Relaxed crystal structures

Ca2Al3Sn (R-3m), relaxed in r2SCAN:
{"group": "R-3m", "cell": {"a": 5.581, "c": 15.026}, "sites": [["Ca", "6c", 0, 0, 0.3811], ["Al", "9d", 0.5, 0, 0.5], ["Sn", "3a", 0, 0, 0]]}
